Relaxed surfaces of Ge7Zn3P6 (P-42m)

Miller indices refer to the conventional cell with roughly a = 11.0 Å, c = 5.5 Å. A slab's termination, or an adsorbate's site, needn't be the most stable one. Unless it was free, the lattice is the bulk crystal's, which may come from another functional.

A (111) slab (42 Ge, 36 P and 18 Zn atoms), relaxed in r2SCAN with the first 32 atoms held:
96
Lattice="12.2585 0 0 2.4702 12.0071 0 0 0 26.3413" pbc="T T F"
Zn 3.605 0.472 11.456
P 11.598 1.933 11.509
Zn 1.189 3.435 11.456
Ge 9.198 4.91 11.48
Ge 11.067 6.456 11.501
Ge 6.663 8.02 11.48
Ge 8.553 9.539 11.501
P 4.231 10.97 11.509
Ge 5.438 4.433 12.542
P 7.912 1.397 12.598
Ge 7.318 5.966 12.592
P 2.962 7.468 12.598
P 12.876 10.496 12.565
Ge 14.682 11.969 12.592
Ge 9.748 2.87 12.695
Ge 4.775 8.969 12.695
P 4.254 0.92 13.66
Ge 6.083 2.393 13.683
P 1.758 3.981 13.66
Ge 3.569 5.476 13.683
P 11.674 6.969 13.711
Zn 13.447 8.496 13.728
P 9.178 10.03 13.711
Zn 11.032 11.459 13.728
Ge 2.418 1.971 14.696
P 0.568 0.463 14.784
Zn 12.212 4.959 14.835
Ge 9.861 8.039 14.768
Zn 7.318 10.962 14.835
P 10.408 3.431 14.885
Ge 7.974 6.5 14.866
P 5.458 9.503 14.885
Ge 13.612 9.357 6.765
Ge 11.913 11.442 6.774
P 4.03 0.776 6.856
P 1.577 3.798 6.858
Ge 7.93 6.463 7.518
Ge 12.208 7.374 7.459
Ge 9.674 10.474 7.46
Zn 5.651 2.093 7.611
Zn 3.195 5.112 7.626
P 10.378 3.537 7.923
P 5.551 9.447 7.927
Ge 9.878 8.058 8.013
P 0.462 0.379 8.067
Ge 2.255 1.841 8.071
Ge 12.239 4.929 8.231
Ge 7.288 10.992 8.231
P 13.787 8.762 9.039
P 11.364 11.73 9.047
Ge 8.687 4.659 9.074
Ge 6.315 7.565 9.076
Zn 11.21 1.734 9.187
P 6.86 3.07 9.207
P 4.396 6.092 9.227
Zn 3.949 10.628 9.186
P 3.024 2.463 10.244
Ge 4.893 3.973 10.211
Ge 10.431 8.502 10.338
Ge 12.336 10.047 10.342
Zn 7.292 1.012 10.352
P 12.896 5.434 10.45
Zn 2.458 6.941 10.355
P 7.922 11.534 10.448
Ge 6.021 7.501 15.931
P 11.657 11.954 15.876
Zn 11.048 1.478 16
Ge 8.566 4.396 15.954
Ge 4.149 5.957 15.963
P 14 9.015 16.011
Zn 3.629 10.487 15.982
Ge 6.682 2.869 16.053
P 10.387 8.474 17.043
Ge 12.184 10.037 17.048
Ge 3.099 2.359 17.082
P 12.746 5.428 17.053
Ge 2.219 6.987 17.124
P 7.866 11.453 17.124
Ge 7.401 0.728 17.18
Ge 4.955 4.115 17.365
Zn 8.311 9.3 17.728
Zn 10.732 6.264 17.777
P 8.932 4.83 18.241
P 6.583 7.798 18.193
P 11.84 2.25 18.295
Ge 1.501 3.722 18.291
P 4.301 10.963 18.273
Ge 12.127 0.046 18.659
Ge 3.79 0.507 18.66
Zn 9.599 2.658 18.804
Zn 4.503 8.65 18.859
Ge 6.697 5.509 19.116
P 12.518 11.076 19.199
P 8.494 0.671 19.309
P 2.81 7.123 19.352
Ge 3.405 4.902 19.822

A (110) slab (28 Ge, 24 P and 12 Zn atoms), relaxed in r2SCAN with the first 32 atoms held:
64
Lattice="5.5028 0 0 0 15.4913 0 0 0 27.6268" pbc="T T F"
Ge 0 0 10.905
Ge 4.139 2.006 10.905
Ge 0.126 3.935 10.905
P 4.175 5.83 10.905
Ge 0 7.746 10.905
P 4.175 9.662 10.905
Ge 0.126 11.556 10.905
Ge 4.139 13.485 10.905
Zn 2.751 5.834 12.816
P 1.328 7.746 12.821
Zn 2.751 9.657 12.816
Ge 1.364 0 12.911
Ge 2.751 1.989 12.894
P 1.41 3.917 12.88
P 1.41 11.574 12.88
Ge 2.751 13.502 12.894
P 4.093 5.771 14.734
Ge 5.377 7.746 14.716
P 4.093 9.72 14.734
Ge 5.377 0 14.84
P 4.093 1.975 14.822
Zn 0 3.873 14.778
Zn 0 11.618 14.778
P 4.093 13.517 14.822
Ge 1.364 7.746 16.644
P 1.328 0 16.734
Zn 2.751 1.912 16.739
P 1.41 3.829 16.676
Ge 2.751 5.757 16.661
Ge 2.751 9.735 16.661
P 1.41 11.663 16.676
Zn 2.751 13.58 16.739
P 4.048 5.89 6.789
P 4.048 9.601 6.789
P 3.919 1.979 6.899
P 3.919 13.512 6.899
Ge 4.946 0 7.425
Zn 5.135 3.962 7.441
Zn 5.135 11.529 7.441
Ge 5.108 7.746 7.474
Ge 1.367 0 8.878
Ge 2.707 2.02 8.912
P 1.424 3.97 8.927
Zn 2.861 5.859 8.876
Zn 2.861 9.632 8.876
P 1.424 11.521 8.927
Ge 2.707 13.472 8.912
P 1.395 7.746 9.024
P 4.214 1.905 18.628
Ge 0.106 3.795 18.641
Ge 0.106 11.696 18.641
P 4.214 13.586 18.628
Ge 0.086 0 18.733
Ge 4.142 5.758 18.696
Ge 4.142 9.734 18.696
Ge 0.097 7.746 18.761
Zn 2.472 1.937 20.146
Zn 2.472 13.555 20.146
Ge 2.341 5.824 20.312
Ge 2.341 9.668 20.312
P 1.315 0 20.652
P 1.231 3.866 20.693
P 1.231 11.626 20.693
Ge 1.061 7.746 21.185

A (301) slab (56 Ge, 48 P and 24 Zn atoms), relaxed in r2SCAN with the first 48 atoms held:
128
Lattice="10.954 0 0 0 19.8122 0 0 0 25.7974" pbc="T T F"
Ge 2.782 2.942 10.74
Ge 0 13.018 10.711
Zn 5.477 12.997 10.744
Ge 8.172 3.152 10.879
Ge 9.535 11.091 11.106
P 1.373 1.107 11.183
P 6.832 1.2 11.192
P 4.166 11.105 11.169
Ge 0 9.171 11.534
Zn 5.477 9.171 11.534
Zn 2.774 19.077 11.534
Zn 8.18 19.077 11.534
P 4.166 7.236 11.898
P 6.832 17.141 11.876
P 1.373 17.234 11.885
Ge 9.535 7.25 11.962
Ge 8.172 15.189 12.188
Zn 5.477 5.344 12.324
Ge 2.782 15.399 12.328
Ge 0 5.323 12.356
Ge 1.419 13.404 12.64
P 4.122 3.413 12.66
P 9.581 3.457 12.742
P 6.788 13.34 12.652
Zn 0 1.557 13.055
Ge 5.477 1.557 13.055
Ge 2.813 11.463 13.055
Ge 8.141 11.463 13.055
P 4.122 19.514 13.45
P 9.581 19.469 13.368
Ge 1.419 9.523 13.47
P 6.788 9.586 13.458
Ge 2.782 7.527 13.782
Ge 0 17.604 13.753
Zn 5.477 17.582 13.786
Ge 8.172 7.737 13.922
Ge 9.535 15.676 14.148
P 1.373 5.692 14.225
P 6.832 5.785 14.234
P 4.166 15.69 14.212
Zn 2.774 3.85 14.576
Zn 8.18 3.85 14.576
Ge 0 13.756 14.576
Zn 5.477 13.756 14.576
P 6.832 1.914 14.918
P 1.373 2.007 14.927
P 4.166 11.821 14.941
Ge 9.535 11.835 15.004
Ge 2.601 4.272 7.033
P 6.76 0.422 7.244
P 9.325 10.134 7.154
P 3.891 10.373 7.35
Ge 1.981 0.978 7.363
Ge 9.399 6.244 7.63
Ge 4.792 12.518 7.603
Ge 7.447 2.582 7.655
Zn 10.899 11.603 7.713
P 1.336 16.657 7.787
Ge 10.558 8.338 7.967
Zn 4.962 8.385 8.043
P 6.759 16.566 8.038
P 4.035 6.155 8.068
Ge 2.535 18.521 8.209
Ge 0.249 4.61 8.3
Ge 7.962 18.567 8.258
Zn 5.541 4.342 8.537
P 3.617 2.473 8.595
P 6.819 12.52 8.704
Zn 2.527 14.969 8.745
Ge 9.617 2.742 8.821
Zn 7.854 14.637 8.811
P 1.457 12.782 8.868
Ge 0.157 0.839 9.195
Zn 5.454 0.893 9.244
Ge 8.094 10.558 9.153
Ge 2.746 10.792 9.323
Ge 1.417 8.735 9.548
P 6.755 8.65 9.558
P 9.742 18.746 9.649
P 4.238 18.735 9.737
Ge 8.25 6.822 9.877
Zn 0.116 16.783 9.897
Ge 2.854 6.751 10.034
Ge 5.499 16.812 10.009
P 9.622 14.908 10.277
Ge 1.353 4.895 10.432
P 6.809 4.977 10.415
P 4.131 14.955 10.413
Ge 8.15 19.802 15.221
Ge 2.78 0.214 15.369
Zn 5.466 9.936 15.352
Ge 0.002 9.918 15.461
P 4.152 7.956 15.69
Ge 1.338 18.042 15.797
P 6.71 18.016 15.766
P 9.502 8.1 15.894
Ge 5.504 6.086 16.111
Ge 8.152 16.168 16.146
Zn 0.123 6.253 16.232
Ge 2.808 16.029 16.181
P 4.338 4.115 16.35
P 9.866 4.251 16.341
P 6.838 14.249 16.442
Ge 1.517 14 16.582
Zn 5.607 2.145 16.911
Ge 0.25 2.366 16.915
Ge 2.871 11.862 16.871
Ge 8.088 12.35 16.948
Zn 2.409 8.017 17.249
Ge 9.323 0.816 17.281
P 1.338 10.128 17.35
P 3.874 0.627 17.396
Zn 7.647 8.407 17.409
P 6.437 10.679 17.388
Zn 4.923 18.216 17.419
Ge 10.425 18.34 17.488
Ge 8.086 4.24 17.726
Ge 2.605 4.328 17.865
Zn 5.067 14.181 17.952
Ge 10.521 14.403 17.988
P 6.769 6.228 18.088
P 3.941 16.246 18.162
P 1.423 6.211 18.277
P 4.72 11.827 18.435
P 7.562 2.133 18.455
P 9.754 12.396 18.535
Ge 9.163 16.465 18.451
Ge 2.124 1.998 18.728

A (100) slab (14 Ge, 12 P and 6 Zn atoms), relaxed in r2SCAN with the first 12 atoms held:
32
Lattice="5.5028 0 0 0 10.954 0 0 0 24.9394" pbc="T T F"
Zn 0 0 11.074
Zn 2.751 2.774 11.074
Ge 0 5.477 11.074
Zn 2.751 8.18 11.074
P 4.093 1.373 12.385
P 1.328 4.122 12.429
P 4.175 6.832 12.429
P 1.41 9.581 12.385
Ge 2.751 0 13.738
Ge 5.377 2.782 13.768
Zn 2.751 5.477 13.777
Ge 0.126 8.172 13.768
Ge 1.912 8.943 6.658
P 3.74 7.349 6.913
Ge 5.428 8.252 8.308
Ge 5.009 2.153 8.532
Zn 3.048 5.879 8.542
Ge 2.44 10.489 8.512
P 1.447 1.356 9.654
P 4.187 4.114 9.676
P 1.268 6.833 9.721
P 4.162 9.621 9.774
Ge 1.42 1.408 15.138
P 4.12 4.194 15.147
P 1.465 6.921 15.24
Ge 4.073 9.509 15.239
Zn 0.489 5.066 16.261
Ge 3.029 2.648 16.517
Ge 0.513 10.428 16.52
Ge 2.39 8.496 16.844
Ge 5.306 1.685 17.369
P 1.285 3.507 17.87

A (111) slab (42 Ge, 36 P and 18 Zn atoms), relaxed in r2SCAN with the first 40 atoms held:
96
Lattice="12.2585 0 0 2.4702 12.0071 0 0 0 27.398" pbc="T T F"
Ge 4.888 3.985 11.267
Ge 12.331 10.053 11.339
Zn 7.318 0.969 11.406
P 3.039 2.477 11.355
Zn 2.424 6.973 11.406
Ge 10.444 8.514 11.436
P 12.878 5.445 11.456
P 7.928 11.517 11.456
Zn 3.605 0.472 12.513
Zn 1.189 3.435 12.513
Ge 9.198 4.91 12.537
Ge 6.663 8.02 12.537
P 11.598 1.933 12.566
Ge 11.067 6.456 12.558
Ge 8.553 9.539 12.558
P 4.231 10.97 12.566
Ge 5.438 4.433 13.598
Ge 7.318 5.966 13.649
P 12.876 10.496 13.621
Ge 14.682 11.969 13.649
P 7.912 1.397 13.654
P 2.962 7.468 13.654
Ge 9.748 2.87 13.751
Ge 4.775 8.969 13.751
P 4.254 0.92 14.716
Ge 6.083 2.393 14.74
P 1.758 3.981 14.716
Ge 3.569 5.476 14.74
P 11.674 6.969 14.767
Zn 13.447 8.496 14.784
P 9.178 10.03 14.767
Zn 11.032 11.459 14.784
P 0.568 0.463 15.841
Ge 2.418 1.971 15.753
Ge 9.861 8.039 15.825
P 10.408 3.431 15.942
Zn 12.212 4.959 15.892
Ge 7.974 6.5 15.922
P 5.458 9.503 15.942
Zn 7.318 10.962 15.892
P 3.905 8.282 7.509
P 3.971 0.808 7.918
P 1.778 4.127 7.942
Ge 14.018 9.311 7.898
Ge 13.264 11.939 7.896
Zn 3.263 6.008 8.303
Ge 9.85 10.685 8.283
Ge 7.998 6.584 8.601
Ge 12.284 7.583 8.559
Zn 5.665 2.044 8.675
P 10.416 3.648 8.927
Ge 2.322 2.066 9.096
Ge 9.915 8.289 9.068
Ge 7.313 10.925 9.131
Ge 12.308 5.065 9.204
P 5.131 9.223 9.153
P 0.473 0.532 9.358
P 11.574 11.76 9.896
Ge 8.684 4.697 10.107
Ge 6.226 7.416 10.192
P 13.891 8.807 10.223
Zn 11.058 1.863 10.297
P 6.869 3.057 10.269
P 4.353 6.006 10.326
Zn 3.599 10.514 10.368
Zn 10.973 1.402 17.014
Ge 8.537 4.401 16.975
Ge 4.119 5.969 17.008
Ge 6.017 7.497 16.957
Zn 3.58 10.434 16.967
P 11.614 11.879 17.003
Ge 6.692 2.831 17.051
P 14.03 8.906 17.077
P 10.458 8.457 18.092
Ge 2.841 2.58 18.2
Ge 4.877 4.026 18.239
P 12.756 5.342 18.195
Ge 12.296 9.977 18.199
Ge 2.27 6.907 18.302
P 8.029 11.569 18.276
Ge 7.565 0.968 18.407
Zn 8.466 9.374 18.733
Zn 10.753 6.253 18.827
Ge 3.578 0.432 19.058
P 6.689 7.98 19.178
P 11.599 2.034 19.326
P 8.918 4.799 19.319
P 4.289 10.926 19.279
Zn 9.271 2.412 19.608
Ge 1.172 3.639 19.779
Ge 14.459 11.871 19.786
Ge 6.777 5.725 19.861
Zn 4.573 8.671 19.877
P 12.752 10.591 20.374
P 3.162 6.972 20.479
Ge 4.541 4.969 20.709

A (201) slab (42 Ge, 36 P and 18 Zn atoms), relaxed in r2SCAN with the first 32 atoms held:
96
Lattice="10.954 0 0 0 15.5279 0 0 0 23.8306" pbc="T T F"
P 6.832 0.022 10.928
Ge 2.782 5.748 10.914
Ge 1.419 11.735 10.945
P 6.788 11.67 10.945
Ge 8.172 13.574 10.852
P 1.373 0.111 10.955
Zn 2.774 1.987 10.972
Zn 8.18 1.987 10.972
P 1.373 3.862 10.989
P 6.832 3.951 11.016
Ge 1.419 7.766 10.999
P 6.788 7.831 10.999
Ge 2.813 9.751 10.972
Ge 8.141 9.751 10.972
Ge 2.782 13.753 11.03
Ge 8.172 5.927 11.092
P 9.581 2.012 12.847
Ge 0 0.107 12.86
Zn 5.477 0.08 12.888
P 4.122 2.04 12.937
Zn 0 3.937 12.913
Ge 5.477 3.937 12.913
P 4.122 5.834 12.889
Zn 5.477 7.794 12.938
P 4.166 9.732 12.891
Ge 0 11.701 12.913
Zn 5.477 11.701 12.913
P 4.166 13.669 12.934
Ge 9.535 13.668 12.87
P 9.581 5.861 12.979
Ge 0 7.766 12.966
Ge 9.535 9.733 12.956
Ge 1.234 7.799 6.532
Ge 1.215 3.811 6.714
P 6.579 11.58 6.782
P 1.316 0.045 6.857
P 6.766 3.927 6.909
P 6.61 7.743 6.85
P 1.246 11.68 7.014
P 6.756 0.139 7.051
Ge 7.712 9.736 7.363
Zn 7.782 13.495 7.426
Ge 2.418 5.823 7.454
Ge 7.837 5.896 7.455
Ge 2.449 1.83 7.552
Ge 7.927 2.069 7.646
Ge 2.354 9.732 7.552
Zn 2.392 13.672 7.559
Zn 0.076 0.014 8.935
Ge 0.146 7.837 8.889
P 9.561 13.663 8.918
Ge 5.487 0.025 9.024
Ge 0.108 3.908 8.988
Zn 5.494 3.905 9.03
P 4.132 5.819 8.989
Zn 5.43 7.783 9.036
Ge 9.546 9.736 8.957
P 4.132 9.759 9.046
Zn 5.499 11.693 8.961
Ge 10.911 11.75 8.968
P 4.184 1.946 9.073
P 9.678 1.987 9.088
Ge 9.622 5.88 9.071
P 4.141 13.645 9.078
P 6.8 0.043 14.849
Ge 8.238 1.904 14.814
P 6.897 3.891 14.794
P 1.438 4.02 14.816
P 1.39 7.768 14.837
Ge 2.729 9.679 14.757
Ge 1.427 0.128 14.86
Zn 2.821 5.905 14.913
P 6.903 7.81 14.894
Ge 1.413 11.717 14.908
P 6.799 11.741 14.875
Ge 2.853 13.682 14.917
Ge 8.176 13.661 14.932
Ge 2.837 2.125 14.974
Zn 8.275 5.824 14.988
Ge 8.139 9.835 14.981
Ge 10.658 3.999 16.329
Ge 5.099 7.761 16.287
Zn 5.053 0.122 16.422
Ge 10.56 0.117 16.448
Zn 5.179 3.919 16.371
Zn 10.6 7.849 16.37
Zn 5.036 11.687 16.369
Ge 10.508 11.747 16.457
P 3.907 9.659 16.767
P 4.102 5.907 16.933
P 9.409 9.792 16.942
P 3.97 13.646 16.903
P 3.933 2.073 16.968
P 9.604 5.856 16.969
Ge 9.286 2.098 17.135
Ge 9.257 13.698 17.249

A (211) slab (42 Ge, 36 P and 18 Zn atoms), relaxed in r2SCAN with the first 40 atoms held:
96
Lattice="12.2585 0 0 -4.9404 14.721 0 0 0 24.4977" pbc="T T F"
Ge 2.424 0.852 10.186
Zn 1.189 4.506 10.21
Zn -0.046 8.213 10.186
Zn -1.281 11.919 10.163
Ge 6.728 10.522 10.635
P 5.442 14.209 10.629
P 9.178 3.04 10.661
Ge 7.974 6.754 10.685
Zn 11.032 1.684 11.113
Ge 9.861 5.259 11.061
Ge 8.597 9.056 11.126
Ge 7.278 12.835 11.17
P 6.724 0.265 11.495
Ge 2.968 11.299 11.501
P 5.458 3.9 11.619
Ge 4.192 7.56 11.583
Zn 7.318 2.495 12.016
Ge 4.848 9.855 12.016
Ge 3.613 13.591 11.966
Ge 6.083 6.119 12.066
P 3.039 1.043 12.427
P -0.712 12.071 12.428
P 1.76 4.759 12.51
P 0.492 8.426 12.479
Ge -0.052 14.301 12.803
Zn 3.605 3.305 12.919
Ge 1.099 10.654 12.906
Ge 2.305 7.026 13.029
P 11.598 1.93 13.415
P -1.853 5.532 13.37
P -3.055 9.241 13.387
P -4.321 12.968 13.428
Zn 1.189 0.483 13.822
Ge -0.046 4.137 13.845
Zn -2.517 11.498 13.845
Zn -1.281 7.791 13.869
P 7.912 2.773 14.288
P 6.708 6.325 14.32
Ge 5.503 10.039 14.344
Ge 4.258 13.807 14.294
Ge 9.244 7.208 6.458
Ge 10.391 3.392 6.61
P 6.694 14.546 6.768
P 7.813 10.837 6.924
Ge -1.661 5.563 7.748
P 4.147 11.726 7.701
Ge -0.405 1.772 7.799
Ge -3.025 9.267 7.819
Zn -4.228 13.011 7.804
Ge 5.413 8.017 8.046
P 7.938 0.62 8.061
Ge 7.444 6.655 8.225
Ge 5.935 10.379 8.256
Zn 4.852 13.945 8.253
Ge 8.675 2.739 8.364
Ge 6.777 4.296 8.392
P 4.132 1.498 8.74
P 2.87 5.11 8.66
P 1.685 8.774 8.653
P 0.562 12.467 8.826
Ge 2.345 11.019 9.06
Zn 5.989 0.041 9.189
Ge 3.406 7.308 9.24
Ge 4.578 3.716 9.402
P 0.624 2.262 9.811
P -0.603 5.955 9.758
P -1.868 9.663 9.794
P -3.128 13.35 9.814
Ge 7.37 8.55 14.688
Zn 8.586 4.983 14.829
Ge 6.14 12.353 14.807
Ge 9.779 1.381 14.874
Zn 4.692 5.753 15.242
Ge 6.001 2.105 15.336
P 4.214 3.495 15.273
P 2.974 7.28 15.305
Ge 0.674 14.426 15.259
Ge 1.717 10.957 15.363
Ge 3.602 9.47 15.741
P 0.62 4.276 16.101
Ge 2.625 13.158 16.056
P 1.728 0.69 16.182
Zn 0.947 6.558 16.17
P -0.685 8.175 16.186
P -1.918 11.685 16.172
Ge -1.521 13.92 16.229
Ge 2.479 2.908 16.899
Ge 9.597 7.296 16.881
Zn 8.246 10.988 16.902
Zn 10.786 3.704 16.969
P 7.773 8.683 16.972
Ge -0.076 10.375 17.038
Zn 6.928 14.692 16.98
P 10.132 1.491 17.121
P 6.479 12.43 17.074
P 9.023 5.183 17.177

A (111) slab (42 Ge, 36 P and 18 Zn atoms), relaxed in r2SCAN with the first 40 atoms held:
96
Lattice="12.2585 0 0 2.4702 12.0071 0 0 0 27.398" pbc="T T F"
Zn 3.605 0.472 11.456
P 11.598 1.933 11.509
Zn 1.189 3.435 11.456
Ge 9.198 4.91 11.48
Ge 11.067 6.456 11.501
Ge 6.663 8.02 11.48
Ge 8.553 9.539 11.501
P 4.231 10.97 11.509
Ge 5.438 4.433 12.542
P 7.912 1.397 12.598
Ge 7.318 5.966 12.592
P 2.962 7.468 12.598
P 12.876 10.496 12.565
Ge 14.682 11.969 12.592
Ge 9.748 2.87 12.695
Ge 4.775 8.969 12.695
P 4.254 0.92 13.66
Ge 6.083 2.393 13.683
P 1.758 3.981 13.66
Ge 3.569 5.476 13.683
P 11.674 6.969 13.711
Zn 13.447 8.496 13.728
P 9.178 10.03 13.711
Zn 11.032 11.459 13.728
Ge 2.418 1.971 14.696
P 0.568 0.463 14.784
Zn 12.212 4.959 14.835
Ge 9.861 8.039 14.768
Zn 7.318 10.962 14.835
P 10.408 3.431 14.885
Ge 7.974 6.5 14.866
P 5.458 9.503 14.885
Zn 10.977 1.422 15.942
Zn 3.605 10.465 15.942
Ge 6.728 2.896 15.966
Ge 8.597 4.442 15.987
Ge 4.192 6.006 15.966
Ge 6.083 7.525 15.987
P 14.019 8.956 15.995
P 11.598 11.927 15.995
Ge 13.741 9.482 6.744
Ge 12.084 11.596 6.729
P 4.109 0.878 6.873
Ge 9.812 10.688 7.426
Zn 5.765 2.179 7.544
P 2.334 4.391 7.464
Ge 12.404 7.498 7.467
P 10.574 3.677 7.851
P 5.617 9.596 7.867
P 0.61 0.626 7.995
Ge 10.096 8.291 7.964
Ge 2.448 2.04 8.156
Ge 7.393 11.089 8.231
Ge 12.448 5.102 8.325
Ge 8.195 6.87 8.52
P 3.792 5.602 8.804
P 11.438 11.805 9.039
Ge 8.796 4.563 9.093
Ge 5.973 7.627 9.063
P 13.861 8.818 9.051
Zn 4.033 10.823 9.129
Zn 11.293 1.841 9.164
P 6.878 3.116 9.218
Ge 4.796 3.995 10.199
Zn 7.346 1.04 10.338
Zn 2.483 6.92 10.33
Ge 12.349 10.07 10.327
P 3.067 2.423 10.364
Ge 10.463 8.533 10.4
P 7.957 11.563 10.469
P 12.904 5.484 10.557
P 10.441 8.483 17.032
Ge 2.924 2.365 17.132
P 12.807 5.345 17.11
Ge 12.26 9.971 17.068
P 7.826 11.504 17.092
Ge 7.264 0.835 17.192
Ge 4.843 4.002 17.161
Ge 2.297 6.93 17.207
Zn 8.451 9.418 17.689
Zn 10.851 6.315 17.755
P 11.665 2.054 18.232
P 6.714 7.977 18.197
P 4.394 10.992 18.211
P 9.017 4.93 18.269
Ge 3.789 0.538 18.636
Ge 1.306 3.589 18.606
Ge 14.647 11.895 18.702
Zn 9.469 2.677 18.846
Ge 6.778 5.692 18.829
Zn 4.568 8.733 18.823
P 13.067 10.305 19.287
P 7.556 1.49 19.429
P 3.166 7.003 19.388
Ge 4.486 4.96 19.64
Zn 11.476 11.855 19.599

A (221) slab (56 Ge, 48 P and 24 Zn atoms), relaxed in r2SCAN with the first 64 atoms held:
128
Lattice="15.4913 0 0 7.7457 13.4581 0 0 0 24.3697" pbc="T T F"
P 1.975 1.185 10.145
P 13.517 1.185 10.145
Ge 7.746 11.312 10.137
P 5.771 1.135 10.217
P 9.72 1.135 10.217
P 15.491 4.525 10.157
Ge 5.739 7.927 10.208
Ge 9.752 7.927 10.208
P 13.575 7.957 10.229
P 17.407 7.957 10.229
P 15.491 11.231 10.19
P 11.663 11.332 10.19
P 19.32 11.332 10.19
Ge 7.746 4.503 10.251
P 3.829 4.559 10.252
P 11.663 4.559 10.252
Ge 15.491 2.246 10.87
Ge 9.735 12.437 10.95
Ge 21.248 12.437 10.95
Ge 7.746 2.174 10.971
Zn 3.873 2.313 10.993
Zn 11.618 2.313 10.993
Ge 5.757 5.647 11.036
Ge 9.735 5.647 11.036
Zn 13.58 5.692 10.973
Zn 17.403 5.692 10.973
Ge 7.746 9.042 10.993
Ge 15.491 9.042 10.993
Zn 13.58 12.393 11.013
Zn 17.403 12.393 11.013
Ge 11.681 9.145 11.065
Ge 19.302 9.145 11.065
Ge 15.491 2.354 13.304
P 13.517 5.685 13.312
P 17.466 5.685 13.312
P 15.491 9.025 13.324
P 7.746 2.273 13.357
P 3.917 2.374 13.357
P 11.574 2.374 13.357
P 5.771 5.635 13.384
P 9.72 5.635 13.384
Ge 7.746 9.003 13.418
P 11.663 9.059 13.419
P 19.32 9.059 13.419
Ge 9.752 12.427 13.375
Ge 21.231 12.427 13.375
P 13.575 12.457 13.396
P 17.407 12.457 13.396
Ge 15.491 6.746 14.037
Ge 13.502 3.479 14.117
Ge 17.48 3.479 14.117
Ge 7.746 6.675 14.138
Zn 13.58 10.192 14.14
Zn 17.403 10.192 14.14
Ge 7.746 0.084 14.16
Ge 15.491 0.084 14.16
Ge 3.935 0.187 14.233
Ge 11.556 0.187 14.233
Zn 5.834 3.435 14.18
Zn 9.657 3.435 14.18
Zn 11.618 6.813 14.16
Zn 19.364 6.813 14.16
Ge 9.735 10.148 14.203
Ge 21.248 10.148 14.203
P 11.698 6.894 6.817
P 19.285 6.894 6.817
P 9.749 10.198 6.838
P 21.234 10.198 6.838
P 3.829 0.043 6.891
P 11.663 0.043 6.891
P 13.594 3.539 6.942
P 17.389 3.539 6.942
P 13.552 10.149 6.89
P 17.43 10.149 6.89
P 15.491 6.778 7.067
Ge 7.746 6.965 7.244
P 15.491 0.013 7.267
Ge 5.622 3.459 7.512
Ge 9.87 3.459 7.512
Ge 7.746 11.194 7.624
Ge 15.491 13.358 7.585
Zn 1.969 1.227 7.724
Zn 13.522 1.227 7.724
Ge 5.603 8.067 7.722
Ge 9.888 8.067 7.722
Ge 5.588 1.03 7.824
Ge 9.904 1.03 7.824
Ge 7.746 4.597 7.774
Ge 15.491 4.61 7.827
Zn 13.609 7.98 7.796
Zn 17.373 7.98 7.796
Ge 15.491 10.869 7.844
Zn 11.655 11.302 7.778
Zn 19.328 11.302 7.778
Ge 3.591 4.823 7.863
Ge 11.901 4.823 7.863
P 7.746 0.059 16.52
P 7.746 6.706 16.467
P 13.61 10.12 16.527
P 17.373 10.12 16.527
Ge 15.491 0.099 16.63
P 3.833 0.159 16.58
P 11.659 0.159 16.58
Ge 1.943 3.282 16.638
Ge 13.549 3.282 16.638
P 5.925 3.597 16.603
P 9.567 3.597 16.603
P 11.692 6.903 16.595
P 19.291 6.903 16.595
Ge 15.491 7.025 16.563
P 9.648 10.214 16.556
P 21.334 10.214 16.556
Zn 5.833 7.937 16.776
Zn 9.658 7.937 16.776
Zn 11.678 11.315 16.814
Zn 19.304 11.315 16.814
Zn 5.796 1.293 16.854
Zn 9.695 1.293 16.854
Ge 3.929 4.67 16.929
Ge 11.562 4.67 16.929
Ge 15.491 4.668 16.978
Ge 15.491 11.265 17.426
Ge 7.746 11.249 17.556
Ge 13.532 8.019 17.721
Ge 17.451 8.019 17.721
Ge 1.988 1.077 17.765
Ge 13.503 1.077 17.765
Ge 7.746 4.715 17.758
